Relaxed structures from a DFT study of Sn at the Σ3 (110) twist grain boundary in bcc Mo

They can include metastable forms and reference structures, such as a clean host or a free molecule. Learned potentials proposed many of the starting structures, and made any amorphous part.

A bicrystal and its third vector (Mo38Sn), relaxed in r2SCAN:
39
Lattice="7.7178 0 0.0037 0 2.7287 -0.0002 -1.2802 -1.0324 29.228" pbc="T T T"
Mo 3.855 1.387 0.014
Mo 1.273 0.454 0.081
Mo 6.436 2.301 0.079
Mo 5.141 0.467 2.278
Mo -0.004 1.377 2.29
Mo 2.57 2.291 2.275
Mo 1.284 0.468 4.503
Mo 3.855 1.377 4.497
Mo 6.424 2.291 4.506
Mo 5.137 0.467 6.731
Mo -0.005 1.38 6.73
Mo 2.571 2.288 6.735
Mo 1.28 0.462 8.96
Mo 3.852 1.382 8.97
Mo 6.422 2.289 8.958
Mo 5.135 0.468 11.197
Mo -0.008 1.382 11.172
Mo 2.568 2.28 11.179
Mo 6.451 -0.425 13.387
Mo 1.255 0.444 13.364
Mo 3.895 1.355 13.445
Sn 2.603 0.278 15.781
Mo -0.036 1.333 15.75
Mo 5.233 2.15 15.815
Mo 1.274 -0.553 18.094
Mo 6.465 0.37 18.071
Mo 3.912 1.308 18.102
Mo 5.173 -0.537 20.288
Mo 2.594 0.376 20.311
Mo 0.015 1.278 20.292
Mo 1.303 -0.537 22.521
Mo 6.452 0.372 22.535
Mo 3.881 1.282 22.518
Mo 2.59 0.373 24.734
Mo 5.163 -0.535 24.751
Mo 0.019 1.282 24.752
Mo 1.312 -0.548 26.946
Mo 3.868 1.297 26.945
Mo 6.447 0.366 27.007
